Relaxed crystal structures

CaYSiO3N (Pnma), relaxed in r2SCAN:
{"group": "Pbnm", "cell": {"a": 5.002, "b": 11.471, "c": 6.871}, "sites": [["Y", "4a", 0, 0, 0], ["Ca", "4c", 0.9922, 0.2823, 0.25], ["Si", "4c", 0.4169, 0.0885, 0.25], ["O", "4c", 0.747, 0.0895, 0.25], ["N", "4c", 0.2252, 0.454, 0.25], ["O", "8d", 0.2884, 0.1582, 0.0577]]}

Ca2SiS4 (P21/m), relaxed in r2SCAN:
{"group": "P2_1/m", "cell": {"a": 6.439, "b": 6.599, "c": 7.707, "beta": 107.57}, "sites": [["Ca", "2e", 0.7193, 0.25, 0.0524], ["Ca", "2e", 0.7544, 0.25, 0.5643], ["Si", "2e", 0.263, 0.25, 0.1949], ["S", "2e", 0.085, 0.25, 0.917], ["S", "2e", 0.071, 0.25, 0.3738], ["S", "4f", 0.4854, 1.0029, 0.2549]]}

Ca2SiS4 (P21), relaxed in r2SCAN:
{"group": "P2_1", "cell": {"a": 6.425, "b": 6.666, "c": 7.676, "beta": 107.52}, "sites": [["Ca", "2a", 0.718, 0.21, 0.0505], ["Ca", "2a", 0.7568, 0.1962, 0.5641], ["Si", "2a", 0.2639, 0.2478, 0.1946], ["S", "2a", 0.0847, 0.2897, 0.9178], ["S", "2a", 0.0679, 0.2821, 0.371], ["S", "2a", 0.5077, 0.4753, 0.262], ["S", "2a", 0.4613, 0.9854, 0.2479]]}
